Relaxed structures: P6/mmm SrAg5(0001) on Pnma TiSi(110)

5 cells of SrAg5(0001) on 4 of TiSi(110), with [1-100] along [001]; the film is strained by +4.5% and +1.1% in the plane and −2.2% along its normal. The learned potential PET-MAD placed the film on the substrate, for up to three pairs of terminations. DFT then relaxed up to 6 Å on each side of the interface, with the rest of the substrate held and the rest of the film rigid, and the same atoms of each slab alone.

The interface (75 Ag, 64 Si, 15 Sr and 64 Ti atoms), relaxed in r2SCAN+rVV10:
218
Lattice="-9.9762 0 0 -4.9881 -14.8865 0 0 0 38.4" pbc="T T F"
Si -13.129 -14.276 6.857
Si -8.141 -14.276 6.857
Si -8.141 -6.832 6.857
Si -3.153 -6.832 6.857
Ti -10.615 -14.873 7.474
Ti -5.627 -14.873 7.474
Ti -10.615 -7.429 7.474
Ti -5.627 -7.429 7.474
Ti -9.374 -12.141 7.975
Ti -4.386 -12.141 7.975
Ti -9.374 -4.698 7.975
Ti -4.386 -4.698 7.975
Si -11.831 -12.742 8.058
Si -6.843 -12.742 8.058
Si -6.843 -5.298 8.058
Si -1.855 -5.298 8.058
Si -9.343 -9.625 8.328
Si -4.355 -9.625 8.328
Si -9.343 -2.182 8.328
Si -4.355 -2.182 8.328
Ti -11.872 -10.377 8.986
Ti -6.884 -10.377 8.986
Ti -6.884 -2.934 8.986
Ti -1.896 -2.934 8.986
Ti -8.123 -7.525 9.385
Ti -3.135 -7.525 9.385
Ti -8.123 -0.081 9.385
Ti -3.135 -0.081 9.385
Si -10.696 -8.293 9.805
Si -5.708 -8.293 9.805
Si -5.708 -0.85 9.805
Si -0.72 -0.85 9.805
Si -13.149 -12.516 10.109
Si -8.161 -12.516 10.109
Si -8.161 -5.073 10.109
Si -3.172 -5.073 10.109
Ti -10.604 -13.264 10.483
Ti -5.616 -13.264 10.483
Ti -10.604 -5.821 10.483
Ti -5.616 -5.821 10.483
Ti -9.331 -10.377 10.924
Ti -4.343 -10.377 10.924
Ti -9.331 -2.934 10.924
Ti -4.343 -2.934 10.924
Si -11.732 -11.135 11.391
Si -6.744 -11.135 11.391
Si -6.744 -3.692 11.391
Si -1.756 -3.692 11.391
Si -9.251 -7.931 11.657
Si -4.263 -7.931 11.657
Si -9.251 -0.488 11.657
Si -4.263 -0.488 11.657
Ti -11.835 -8.684 12.078
Ti -6.847 -8.684 12.078
Ti -6.847 -1.241 12.078
Ti -1.859 -1.241 12.078
Ti -13.11 -13.26 12.529
Ti -8.121 -13.26 12.529
Ti -8.121 -5.817 12.529
Ti -3.133 -5.817 12.529
Si -10.698 -14.008 12.947
Si -5.71 -14.008 12.947
Si -10.698 -6.565 12.947
Si -5.71 -6.565 12.947
Si -13.192 -10.786 13.225
Si -8.204 -10.786 13.225
Si -8.204 -3.343 13.225
Si -3.216 -3.343 13.225
Ti -10.616 -11.534 13.643
Ti -5.627 -11.534 13.643
Ti -10.615 -4.09 13.643
Ti -5.627 -4.09 13.643
Ti -9.335 -8.654 14.112
Ti -4.351 -8.659 14.112
Ti -9.345 -1.206 14.105
Ti -4.349 -1.214 14.113
Si -11.739 -9.419 14.548
Si -6.769 -1.963 14.523
Si -6.748 -9.422 14.559
Si -1.766 -1.973 14.554
Si -14.24 -13.63 14.812
Si -9.243 -13.628 14.787
Si -9.251 -6.185 14.799
Si -4.258 -6.198 14.808
Ti -6.833 -14.379 15.246
Ti -11.826 -6.948 15.239
Ti -6.836 -6.943 15.235
Ti -11.827 -14.386 15.251
Ti -13.102 -11.502 15.721
Ti -8.109 -11.509 15.722
Ti -8.123 -4.053 15.709
Ti -3.132 -4.06 15.699
Si -10.659 -12.244 16.06
Si -5.67 -12.237 16.111
Si -10.667 -4.805 16.086
Si -5.672 -4.799 16.064
Si -8.229 -9.028 16.368
Si -3.211 -9.006 16.364
Si -8.213 -1.568 16.361
Si -3.22 -1.58 16.38
Ti -5.629 -2.348 16.76
Ti -10.626 -9.81 16.875
Ti -5.63 -9.769 16.914
Ti -10.637 -2.372 16.893
Ti -9.357 -14.357 17.221
Ti -9.383 -6.927 17.242
Ti -14.322 -14.367 17.284
Ti -4.403 -6.927 17.283
Si -11.801 -7.69 17.811
Si -6.917 -7.596 17.756
Si -1.848 -0.217 17.793
Si -6.751 -0.303 17.852
Ti -11.894 -12.671 18.142
Si -9.331 -11.972 18.072
Si -9.343 -4.582 18.142
Si -4.356 -4.477 18.087
Ti -6.895 -12.662 18.237
Si -4.366 -11.959 18.154
Ti -1.914 -5.206 18.207
Ti -6.913 -5.064 18.169
Ti -13.157 -9.79 18.705
Ti -8.116 -9.811 18.7
Ti -8.221 -2.37 18.687
Ti -3.158 -2.328 18.744
Si -5.685 -2.829 19.286
Si -10.741 -10.608 19.408
Si -5.434 -8.414 19.393
Si -10.765 -3.298 19.43
Ag -0.489 -0.933 19.824
Ag -3.091 -7.081 20.032
Ag -12.983 -14.795 20.086
Ag -10.423 -8.151 20.085
Ag -7.986 -14.797 20.168
Ag -5.634 -10.845 20.215
Ag -8.026 -6.757 20.151
Ag -10.472 -13.727 20.318
Ag -5.377 -5.682 20.411
Ag -12.904 -12.097 20.602
Ag -8.259 -12.04 20.567
Ag -2.878 -4.242 20.667
Ag -7.615 -3.9 20.733
Ag -7.956 -9.332 21.248
Ag -12.743 -9.476 21.327
Ag -8.716 -1.763 22.214
Ag -2.208 -1.845 22.22
Sr -5.505 -13.965 22.445
Sr -5.421 -2.072 22.427
Sr -10.32 -4.6 22.464
Ag -12.137 -13.949 22.614
Ag -8.85 -13.926 22.64
Ag -11.934 -7.312 22.61
Sr -5.394 -8.178 22.73
Ag -9.107 -7.495 22.69
Ag -6.995 -11.234 22.817
Ag -4.105 -11.194 22.834
Sr -10.468 -10.966 22.822
Ag -7.003 -5.439 22.752
Ag -3.969 -5.254 22.806
Ag -7.99 -3.467 24.704
Ag -10.491 -1.995 24.675
Ag -12.962 -9.491 24.817
Ag -8.046 -9.451 24.787
Ag -2.972 -3.48 24.753
Ag -8.024 -0.598 24.803
Ag -3 -0.612 24.802
Ag -10.505 -14.058 24.881
Ag -12.958 -12.516 24.932
Ag -10.545 -8.016 24.929
Ag -8.046 -12.528 24.956
Ag -5.542 -10.926 25.046
Ag -8.057 -6.496 25.006
Ag -3.046 -6.536 25.007
Ag -5.53 -4.931 24.983
Ag -12.181 -13.969 27.127
Ag -8.852 -13.969 27.127
Sr -5.529 -13.969 27.127
Sr -10.517 -10.992 27.127
Ag -7.193 -10.992 27.127
Ag -3.864 -10.992 27.127
Ag -12.181 -8.015 27.127
Ag -8.852 -8.014 27.127
Sr -5.529 -8.014 27.127
Sr -10.517 -5.037 27.127
Ag -7.193 -5.037 27.127
Ag -3.864 -5.037 27.127
Ag -8.852 -2.06 27.127
Sr -5.529 -2.06 27.127
Ag -2.205 -2.06 27.127
Ag -10.516 -13.967 29.358
Ag -13.014 -12.482 29.369
Ag -8.026 -12.48 29.373
Ag -5.528 -10.99 29.358
Ag -13.014 -9.502 29.373
Ag -8.026 -9.505 29.369
Ag -10.516 -8.012 29.358
Ag -8.026 -6.525 29.373
Ag -3.038 -6.527 29.369
Ag -5.528 -5.035 29.358
Ag -8.026 -3.55 29.369
Ag -3.038 -3.548 29.373
Ag -10.516 -2.058 29.358
Ag -8.026 -0.57 29.373
Ag -3.038 -0.573 29.369
Sr -5.529 -13.966 31.375
Sr -10.517 -10.988 31.375
Sr -5.529 -8.011 31.375
Sr -10.517 -5.034 31.375
Sr -5.529 -2.056 31.375
Ag -12.155 -13.959 31.611
Ag -8.886 -13.969 31.614
Ag -7.167 -10.982 31.611
Ag -3.898 -10.992 31.614
Ag -12.155 -8.004 31.611
Ag -8.886 -8.014 31.614
Ag -7.167 -5.027 31.611
Ag -3.898 -5.037 31.614
Ag -8.886 -2.06 31.614
Ag -2.179 -2.05 31.611

The strained slab of P6/mmm SrAg5(0001) alone (75 Ag and 15 Sr atoms), relaxed in r2SCAN+rVV10:
90
Lattice="-9.9762 0 0 -4.9881 -14.8865 0 0 0 25.6" pbc="T T F"
Ag -10.518 -13.99 7.207
Ag -13.013 -12.502 7.236
Ag -8.025 -12.501 7.239
Ag -5.53 -11.012 7.207
Ag -13.013 -9.524 7.239
Ag -8.025 -9.524 7.236
Ag -10.518 -8.035 7.207
Ag -8.025 -6.546 7.239
Ag -3.037 -6.547 7.236
Ag -5.53 -5.058 7.207
Ag -8.025 -3.57 7.236
Ag -3.037 -3.569 7.239
Ag -10.518 -2.08 7.207
Ag -8.025 -0.592 7.239
Ag -3.037 -0.593 7.236
Sr -5.53 -13.991 9.247
Sr -10.518 -11.014 9.247
Sr -5.53 -8.036 9.247
Sr -10.518 -5.059 9.247
Sr -5.529 -2.082 9.247
Ag -12.162 -13.994 9.424
Ag -8.873 -13.988 9.424
Ag -7.174 -11.016 9.424
Ag -3.885 -11.01 9.424
Ag -12.162 -8.039 9.424
Ag -8.873 -8.033 9.424
Ag -7.174 -5.062 9.424
Ag -3.885 -5.056 9.424
Ag -8.873 -2.078 9.424
Ag -2.186 -2.084 9.424
Ag -13.012 -12.502 11.639
Ag -8.023 -12.502 11.642
Ag -13.011 -9.524 11.642
Ag -8.024 -9.525 11.639
Ag -8.023 -6.547 11.642
Ag -3.035 -6.548 11.639
Ag -8.024 -3.57 11.639
Ag -3.035 -3.57 11.642
Ag -8.023 -0.592 11.642
Ag -3.035 -0.593 11.639
Ag -10.517 -13.99 11.65
Ag -5.529 -11.012 11.65
Ag -10.517 -8.035 11.65
Ag -5.529 -5.058 11.65
Ag -10.517 -2.081 11.65
Ag -12.18 -13.992 13.882
Ag -8.851 -13.992 13.881
Sr -5.528 -13.992 13.882
Sr -10.516 -11.014 13.882
Ag -7.192 -11.015 13.882
Ag -3.863 -11.014 13.881
Ag -12.18 -8.037 13.882
Ag -8.851 -8.037 13.881
Sr -5.528 -8.037 13.882
Sr -10.516 -5.06 13.882
Ag -7.192 -5.06 13.882
Ag -3.863 -5.06 13.881
Ag -8.851 -2.083 13.881
Sr -5.528 -2.083 13.882
Ag -2.204 -2.083 13.882
Ag -10.515 -13.99 16.112
Ag -13.013 -12.505 16.123
Ag -8.025 -12.502 16.127
Ag -5.527 -11.012 16.112
Ag -13.013 -9.525 16.127
Ag -8.025 -9.528 16.123
Ag -10.515 -8.035 16.112
Ag -3.037 -6.55 16.123
Ag -8.025 -6.548 16.127
Ag -5.527 -5.058 16.112
Ag -8.025 -3.573 16.123
Ag -3.037 -3.571 16.127
Ag -10.515 -2.08 16.112
Ag -8.025 -0.593 16.127
Ag -3.037 -0.596 16.123
Sr -5.527 -13.988 18.129
Sr -10.515 -11.011 18.129
Sr -5.527 -8.034 18.129
Sr -10.515 -5.056 18.129
Sr -5.527 -2.079 18.129
Ag -12.154 -13.982 18.366
Ag -8.884 -13.992 18.369
Ag -7.166 -11.004 18.366
Ag -3.896 -11.014 18.369
Ag -12.154 -8.027 18.366
Ag -8.884 -8.037 18.369
Ag -3.896 -5.06 18.369
Ag -7.166 -5.05 18.366
Ag -8.884 -2.083 18.369
Ag -2.178 -2.072 18.366

The interface (75 Ag, 64 Si, 15 Sr and 64 Ti atoms), relaxed in r2SCAN+rVV10:
218
Lattice="-9.9762 0 0 -4.9881 -14.8865 0 0 0 38.4" pbc="T T F"
Si -10.524 -10.049 7.046
Si -5.536 -10.049 7.046
Ti -13.018 -9.238 6.975
Ti -8.03 -9.238 6.975
Si -10.524 -2.606 7.046
Si -5.536 -2.606 7.046
Ti -8.03 -1.794 6.975
Ti -3.042 -1.794 6.975
Si -13.182 -14.213 7.271
Si -8.194 -14.213 7.271
Si -8.194 -6.77 7.271
Si -3.206 -6.77 7.271
Ti -10.599 -7.56 7.925
Ti -5.611 -7.56 7.925
Ti -5.611 -0.117 7.925
Ti -0.623 -0.117 7.925
Ti -9.339 -12.098 8.352
Ti -4.351 -12.098 8.352
Ti -9.339 -4.655 8.352
Ti -4.351 -4.655 8.352
Si -11.782 -12.798 8.522
Si -6.794 -12.798 8.522
Si -6.794 -5.355 8.522
Si -1.806 -5.355 8.522
Si -9.294 -9.658 9.035
Si -4.306 -9.658 9.035
Si -9.294 -2.214 9.035
Si -4.306 -2.214 9.035
Ti -11.848 -10.397 9.409
Ti -6.86 -10.397 9.409
Ti -6.86 -2.954 9.409
Ti -1.872 -2.954 9.409
Ti -8.126 -7.516 9.853
Ti -3.138 -7.516 9.853
Ti -8.126 -0.072 9.853
Ti -3.138 -0.072 9.853
Si -10.722 -8.273 10.316
Si -5.734 -8.273 10.316
Si -5.734 -0.83 10.316
Si -0.746 -0.83 10.316
Si -13.161 -12.525 10.55
Si -8.173 -12.525 10.55
Si -8.173 -5.082 10.55
Si -3.185 -5.082 10.55
Ti -10.61 -13.265 10.954
Ti -5.622 -13.265 10.954
Ti -10.61 -5.821 10.954
Ti -5.622 -5.821 10.954
Ti -9.341 -10.412 11.461
Ti -4.353 -10.412 11.461
Ti -9.341 -2.969 11.461
Ti -4.353 -2.969 11.461
Si -11.75 -11.149 11.857
Si -6.762 -11.149 11.857
Si -6.762 -3.705 11.857
Si -1.774 -3.705 11.857
Si -9.254 -7.948 12.127
Si -4.266 -7.948 12.127
Si -9.254 -0.505 12.127
Si -4.266 -0.505 12.127
Ti -11.831 -8.696 12.545
Ti -6.843 -8.696 12.545
Ti -6.843 -1.252 12.545
Ti -1.855 -1.252 12.545
Ti -13.11 -13.26 13.015
Ti -8.121 -13.26 13.015
Ti -8.121 -5.817 13.015
Ti -3.133 -5.817 13.015
Si -10.684 -14.01 13.429
Si -5.712 -14.017 13.436
Si -10.696 -6.569 13.422
Si -5.714 -6.573 13.425
Si -13.189 -10.791 13.72
Si -8.195 -10.797 13.736
Si -8.206 -3.347 13.709
Si -3.217 -3.344 13.713
Ti -10.608 -11.543 14.125
Ti -5.623 -11.539 14.122
Ti -10.618 -4.089 14.104
Ti -5.627 -4.091 14.095
Ti -9.354 -8.68 14.611
Ti -4.362 -8.675 14.617
Ti -9.356 -1.233 14.615
Ti -4.363 -1.231 14.621
Si -11.776 -9.419 15.038
Si -6.78 -9.418 15.049
Si -6.798 -1.97 15.015
Si -1.822 -1.961 15.017
Si -14.227 -13.652 15.262
Si -9.224 -13.661 15.289
Si -9.258 -6.218 15.27
Si -4.268 -6.208 15.257
Ti -11.827 -14.401 15.7
Ti -11.843 -6.961 15.702
Ti -6.845 -6.959 15.747
Ti -6.823 -14.417 15.773
Ti -13.046 -11.536 16.172
Ti -8.079 -11.525 16.228
Ti -8.124 -4.089 16.15
Ti -3.133 -4.076 16.161
Si -5.647 -12.263 16.547
Si -10.687 -4.816 16.508
Si -5.674 -4.798 16.501
Si -10.617 -12.27 16.56
Si -8.187 -9.061 16.981
Si -3.222 -9.1 17.002
Si -8.206 -1.704 17.014
Si -3.191 -1.661 17.046
Ti -10.637 -2.357 17.21
Ti -5.636 -2.363 17.235
Ti -10.615 -9.84 17.275
Ti -5.642 -9.831 17.326
Ti -14.336 -14.359 17.677
Ti -9.363 -6.881 17.719
Ti -4.361 -6.855 17.69
Ti -9.337 -14.354 17.751
Si -11.747 -7.708 18.248
Si -6.793 -0.26 18.174
Si -4.247 -11.85 18.441
Si -6.703 -7.71 18.352
Si -1.729 -0.288 18.41
Ti -6.983 -5.179 18.519
Si -9.428 -4.327 18.468
Si -4.45 -4.305 18.496
Si -9.332 -11.823 18.575
Ti -1.937 -5.23 18.599
Ti -11.776 -12.694 18.67
Ti -6.796 -12.653 18.685
Ag -7.923 -9.919 19.641
Ag -12.78 -10.223 19.918
Ag -8.368 -1.517 19.948
Ag -3.466 -1.59 19.975
Ag -10.861 -2.867 20.121
Ag -10.45 -8.781 20.151
Ag -13.686 -13.526 20.404
Ag -8.604 -13.525 20.441
Ag -5.485 -10.939 20.39
Ag -2.97 -7.32 20.437
Ag -8.175 -7.161 20.399
Ag -5.463 -6.152 20.442
Ag -5.913 -0.127 20.441
Ag -8.288 -4.289 20.729
Ag -3.251 -4.363 20.75
Sr -5.975 -14.617 22.271
Sr -10.668 -11.894 22.271
Ag -7.401 -11.675 22.252
Ag -8.971 -8.945 22.444
Sr -5.819 -2.971 22.406
Ag -12.606 -14.869 22.547
Ag -3.939 -11.735 22.5
Ag -12.291 -9.028 22.481
Sr -10.633 -5.883 22.503
Ag -2.323 -2.633 22.547
Ag -9.244 -2.5 22.506
Sr -5.683 -8.789 22.646
Ag -7.231 -5.919 22.634
Ag -4.149 -0.214 22.557
Ag -3.989 -6.037 22.715
Ag -8.248 -13.297 24.616
Ag -10.755 -14.806 24.739
Ag -13.237 -13.316 24.748
Ag -5.743 -11.828 24.666
Ag -8.202 -10.396 24.706
Ag -10.658 -8.94 24.721
Ag -8.242 -4.363 24.697
Ag -3.198 -4.363 24.739
Ag -13.171 -10.378 24.785
Ag -8.214 -7.409 24.756
Ag -3.119 -7.445 24.808
Ag -5.692 -5.874 24.841
Ag -10.707 -2.911 24.782
Ag -8.206 -1.428 24.82
Ag -3.221 -1.403 24.833
Ag -12.375 -14.827 26.985
Ag -9.046 -14.827 26.985
Sr -5.723 -14.827 26.985
Ag -7.386 -11.85 26.985
Sr -10.711 -11.85 26.985
Ag -4.058 -11.85 26.985
Ag -12.375 -8.873 26.985
Ag -9.046 -8.873 26.985
Sr -5.723 -8.873 26.985
Sr -10.711 -5.895 26.985
Ag -7.386 -5.895 26.985
Ag -4.058 -5.895 26.985
Ag -9.046 -2.918 26.985
Sr -5.723 -2.918 26.985
Ag -2.398 -2.918 26.985
Ag -10.71 -14.825 29.216
Ag -13.208 -13.34 29.227
Ag -8.22 -13.338 29.231
Ag -5.721 -11.848 29.216
Ag -13.208 -10.361 29.231
Ag -8.22 -10.363 29.227
Ag -10.709 -8.87 29.216
Ag -8.22 -7.383 29.231
Ag -3.232 -7.386 29.227
Ag -5.721 -5.893 29.216
Ag -8.22 -4.408 29.227
Ag -3.232 -4.406 29.231
Ag -10.709 -2.916 29.216
Ag -8.22 -1.429 29.231
Ag -3.232 -1.431 29.227
Sr -5.722 -14.824 31.233
Sr -10.71 -11.847 31.233
Sr -5.722 -8.869 31.233
Sr -10.71 -5.892 31.233
Sr -5.722 -2.914 31.233
Ag -12.349 -14.817 31.47
Ag -9.079 -14.827 31.473
Ag -7.361 -11.84 31.47
Ag -4.091 -11.85 31.473
Ag -12.349 -8.862 31.47
Ag -9.079 -8.873 31.473
Ag -7.361 -5.885 31.47
Ag -4.091 -5.895 31.473
Ag -9.079 -2.918 31.473
Ag -2.373 -2.908 31.47

The interface (75 Ag, 64 Si, 15 Sr and 64 Ti atoms), relaxed in r2SCAN+rVV10:
218
Lattice="-9.9762 0 0 -4.9881 -14.8865 0 0 0 38.4" pbc="T T F"
Si -10.524 -10.049 6.933
Si -5.536 -10.049 6.933
Ti -13.018 -9.238 6.862
Ti -8.03 -9.238 6.862
Si -10.524 -2.606 6.933
Si -5.536 -2.606 6.933
Ti -8.03 -1.794 6.862
Ti -3.042 -1.794 6.862
Si -13.182 -14.213 7.157
Si -8.194 -14.213 7.157
Si -8.194 -6.77 7.157
Si -3.206 -6.77 7.157
Ti -10.599 -7.56 7.811
Ti -5.611 -7.56 7.811
Ti -5.611 -0.117 7.811
Ti -0.623 -0.117 7.811
Ti -9.339 -12.098 8.238
Ti -4.351 -12.098 8.238
Ti -9.339 -4.655 8.238
Ti -4.351 -4.655 8.238
Si -11.782 -12.798 8.408
Si -6.794 -12.798 8.408
Si -6.794 -5.355 8.408
Si -1.806 -5.355 8.408
Si -9.294 -9.658 8.921
Si -4.306 -9.658 8.921
Si -9.294 -2.214 8.921
Si -4.306 -2.214 8.921
Ti -11.848 -10.397 9.295
Ti -6.86 -10.397 9.295
Ti -6.86 -2.954 9.295
Ti -1.872 -2.954 9.295
Ti -8.126 -7.516 9.74
Ti -3.138 -7.516 9.74
Ti -8.126 -0.072 9.74
Ti -3.138 -0.072 9.74
Si -10.722 -8.273 10.203
Si -5.734 -8.273 10.203
Si -5.734 -0.83 10.203
Si -0.746 -0.83 10.203
Si -13.161 -12.525 10.436
Si -8.173 -12.525 10.436
Si -8.173 -5.082 10.436
Si -3.185 -5.082 10.436
Ti -10.61 -13.265 10.841
Ti -5.622 -13.265 10.841
Ti -10.61 -5.821 10.841
Ti -5.622 -5.821 10.841
Ti -9.341 -10.412 11.347
Ti -4.353 -10.412 11.347
Ti -9.341 -2.969 11.347
Ti -4.353 -2.969 11.347
Si -11.75 -11.149 11.744
Si -6.762 -11.149 11.744
Si -6.762 -3.705 11.744
Si -1.774 -3.705 11.744
Si -9.254 -7.948 12.014
Si -4.266 -7.948 12.014
Si -9.254 -0.505 12.014
Si -4.266 -0.505 12.014
Ti -11.831 -8.696 12.431
Ti -6.843 -8.696 12.431
Ti -6.843 -1.252 12.431
Ti -1.855 -1.252 12.431
Ti -13.11 -13.26 12.901
Ti -8.121 -13.26 12.901
Ti -8.121 -5.817 12.901
Ti -3.133 -5.817 12.901
Si -10.696 -14.022 13.323
Si -5.712 -14.018 13.32
Si -10.69 -6.571 13.327
Si -5.714 -6.567 13.306
Si -13.189 -10.786 13.595
Si -8.203 -10.784 13.593
Si -8.202 -3.345 13.603
Si -3.21 -3.349 13.619
Ti -10.608 -11.539 13.974
Ti -5.625 -11.531 13.985
Ti -10.613 -4.088 14.006
Ti -5.63 -4.084 13.998
Ti -9.351 -8.678 14.515
Ti -4.364 -8.666 14.499
Ti -9.357 -1.235 14.501
Ti -4.359 -1.239 14.524
Si -11.785 -9.412 14.908
Si -6.81 -9.404 14.912
Si -6.792 -1.967 14.919
Si -1.814 -1.968 14.94
Si -14.22 -13.656 15.136
Si -4.255 -6.174 15.11
Si -9.227 -13.673 15.15
Si -9.243 -6.219 15.185
Ti -11.835 -6.96 15.625
Ti -6.829 -6.958 15.632
Ti -11.824 -14.419 15.664
Ti -6.824 -14.412 15.658
Ti -13.073 -11.532 16.032
Ti -8.083 -11.536 16.017
Ti -8.091 -4.069 16.048
Ti -3.121 -4.064 16.108
Si -10.64 -12.265 16.369
Si -5.64 -12.251 16.386
Si -10.658 -4.797 16.423
Si -5.653 -4.798 16.435
Si -3.219 -9.15 16.901
Si -8.204 -9.134 16.949
Si -8.181 -1.617 16.881
Si -3.2 -1.636 16.97
Ti -10.641 -9.852 17.125
Ti -5.644 -9.833 17.106
Ti -5.643 -2.364 17.153
Ti -10.62 -2.336 17.163
Ti -4.349 -6.915 17.441
Ti -14.329 -14.295 17.553
Ti -9.354 -14.324 17.59
Ti -9.355 -6.89 17.67
Si -11.804 -7.793 18.194
Si -6.682 -7.798 18.205
Si -9.372 -11.86 18.303
Si -9.346 -4.305 18.35
Si -6.755 -0.25 18.335
Si -1.751 -0.221 18.32
Ti -11.93 -12.598 18.418
Ti -6.876 -12.56 18.447
Si -4.342 -11.733 18.396
Ti -6.959 -5.32 18.452
Ti -1.881 -5.31 18.485
Si -4.381 -4.513 18.515
Ag -7.808 -2.369 19.566
Ag -0.827 -1.994 20.103
Ag -12.58 -10.511 20.238
Ag -5.818 -10.488 20.19
Sr -4.318 -1.686 20.35
Ag -7.751 -7.308 20.436
Ag -7.744 -13.807 20.544
Ag -10.579 -13.554 20.467
Ag -10.828 -7.363 20.453
Sr -4.309 -7.428 20.649
Ag -5.932 -4.409 20.67
Ag -2.711 -4.397 20.738
Sr -9.193 -10.272 20.786
Sr -14.181 -13.725 20.875
Sr -9.335 -4.646 21.358
Ag -6.722 -11.984 22.51
Ag -9.221 -1.574 22.544
Ag -11.724 -11.97 22.566
Ag -4.245 -10.465 22.601
Ag -11.775 -9.015 22.629
Ag -6.695 -9.011 22.591
Ag -6.747 -2.874 22.726
Ag -6.693 -0.043 22.71
Ag -9.212 -13.472 22.837
Ag -9.253 -7.61 22.765
Ag -11.89 -6.11 22.763
Ag -6.696 -6.066 22.753
Ag -1.801 -2.878 22.761
Ag -1.708 -0.067 22.779
Ag -4.306 -4.403 22.924
Ag -10.969 -13.36 24.933
Ag -7.491 -13.35 24.935
Ag -12.572 -10.509 24.882
Ag -5.936 -10.521 24.865
Ag -10.932 -7.503 24.942
Ag -7.562 -7.515 24.931
Ag -7.662 -1.504 24.916
Sr -4.264 -1.494 24.92
Ag -0.839 -1.529 24.942
Sr -14.227 -13.424 25.048
Sr -9.252 -10.459 25.03
Sr -4.269 -7.507 24.995
Ag -6.056 -4.497 24.966
Ag -2.505 -4.499 24.959
Sr -9.258 -4.53 25.278
Ag -9.246 -13.424 27.169
Ag -11.742 -11.941 27.169
Ag -6.751 -11.941 27.169
Ag -4.258 -10.447 27.169
Ag -11.739 -8.963 27.169
Ag -6.754 -8.964 27.169
Ag -9.246 -7.47 27.169
Ag -11.742 -5.987 27.169
Ag -6.751 -5.986 27.169
Ag -4.258 -4.492 27.169
Ag -6.754 -3.009 27.169
Ag -1.763 -3.009 27.169
Ag -9.246 -1.515 27.169
Ag -6.751 -0.031 27.169
Ag -1.766 -0.032 27.169
Ag -10.902 -13.422 29.38
Ag -7.587 -13.426 29.379
Ag -12.575 -10.448 29.379
Ag -5.914 -10.445 29.38
Ag -10.902 -7.468 29.38
Ag -7.587 -7.471 29.379
Ag -5.914 -4.49 29.38
Ag -2.599 -4.494 29.379
Ag -7.587 -1.517 29.379
Ag -0.926 -1.513 29.38
Sr -14.232 -13.427 29.514
Sr -9.244 -10.45 29.514
Sr -4.256 -7.472 29.514
Sr -9.244 -4.495 29.514
Sr -4.256 -1.518 29.514
Ag -9.25 -13.423 31.598
Ag -11.745 -11.936 31.564
Ag -6.756 -11.936 31.563
Ag -4.262 -10.445 31.598
Ag -11.744 -8.958 31.563
Ag -6.757 -8.959 31.564
Ag -9.25 -7.468 31.598
Ag -11.745 -5.981 31.564
Ag -6.756 -5.981 31.563
Ag -4.262 -4.491 31.598
Ag -6.757 -3.004 31.564
Ag -1.768 -3.004 31.563
Ag -9.25 -1.513 31.598
Ag -6.756 -0.026 31.563
Ag -1.769 -0.027 31.564

The strained slab of P6/mmm SrAg5(0001) alone (75 Ag and 15 Sr atoms), relaxed in r2SCAN+rVV10:
90
Lattice="-9.9762 0 0 -4.9881 -14.8865 0 0 0 25.6" pbc="T T F"
Ag -10.853 -13.426 7.202
Ag -7.66 -13.425 7.203
Ag -12.649 -10.458 7.203
Ag -5.875 -10.461 7.204
Ag -10.863 -7.476 7.204
Ag -7.667 -7.485 7.203
Ag -5.866 -4.493 7.203
Ag -2.681 -4.513 7.203
Ag -7.666 -1.534 7.203
Ag -0.869 -1.52 7.202
Sr -14.244 -13.433 7.445
Sr -9.263 -10.454 7.446
Sr -4.278 -7.482 7.445
Sr -9.262 -4.504 7.445
Sr -4.268 -1.521 7.443
Ag -6.767 -5.989 9.446
Ag -1.778 -3.013 9.444
Ag -6.764 -0.037 9.445
Ag -1.778 -0.037 9.447
Ag -9.259 -13.435 9.476
Ag -11.755 -11.946 9.451
Ag -6.765 -11.946 9.454
Ag -4.273 -10.456 9.474
Ag -11.756 -8.967 9.45
Ag -6.767 -8.968 9.45
Ag -9.261 -7.479 9.475
Ag -11.755 -5.991 9.452
Ag -4.272 -4.502 9.477
Ag -6.765 -3.013 9.451
Ag -9.259 -1.524 9.479
Ag -10.925 -13.438 11.695
Ag -7.595 -13.438 11.696
Ag -12.584 -10.459 11.696
Ag -5.934 -10.458 11.696
Ag -10.923 -7.482 11.696
Ag -7.595 -7.48 11.695
Ag -5.937 -4.506 11.696
Ag -2.606 -4.501 11.695
Ag -7.593 -1.525 11.696
Ag -0.95 -1.529 11.695
Sr -14.248 -13.437 11.766
Sr -9.259 -10.459 11.766
Sr -4.271 -7.48 11.766
Sr -9.259 -4.503 11.765
Sr -4.272 -1.527 11.764
Ag -9.259 -13.433 13.94
Ag -11.755 -11.95 13.94
Ag -6.764 -11.95 13.94
Ag -4.271 -10.456 13.94
Ag -11.752 -8.972 13.94
Ag -6.767 -8.973 13.94
Ag -9.259 -7.479 13.94
Ag -11.755 -5.996 13.94
Ag -6.764 -5.995 13.94
Ag -4.271 -4.501 13.94
Ag -6.767 -3.018 13.94
Ag -1.776 -3.018 13.94
Ag -9.259 -1.524 13.94
Ag -6.764 -0.04 13.94
Ag -1.778 -0.041 13.94
Ag -10.915 -13.431 16.151
Ag -7.6 -13.435 16.15
Ag -12.588 -10.458 16.15
Ag -5.927 -10.454 16.151
Ag -10.915 -7.477 16.151
Ag -7.6 -7.48 16.15
Ag -5.927 -4.499 16.151
Ag -2.612 -4.503 16.15
Ag -7.6 -1.526 16.15
Ag -0.938 -1.522 16.151
Sr -14.245 -13.436 16.285
Sr -9.257 -10.459 16.285
Sr -4.269 -7.482 16.285
Sr -9.257 -4.504 16.285
Sr -4.269 -1.527 16.285
Ag -11.758 -11.945 18.335
Ag -6.768 -11.945 18.334
Ag -11.756 -8.967 18.334
Ag -6.77 -8.968 18.335
Ag -11.758 -5.991 18.335
Ag -6.768 -5.99 18.334
Ag -6.77 -3.013 18.335
Ag -1.78 -3.013 18.334
Ag -6.768 -0.035 18.334
Ag -1.782 -0.036 18.335
Ag -9.262 -13.432 18.369
Ag -4.274 -10.455 18.369
Ag -9.262 -7.477 18.369
Ag -4.274 -4.5 18.369
Ag -9.262 -1.522 18.369
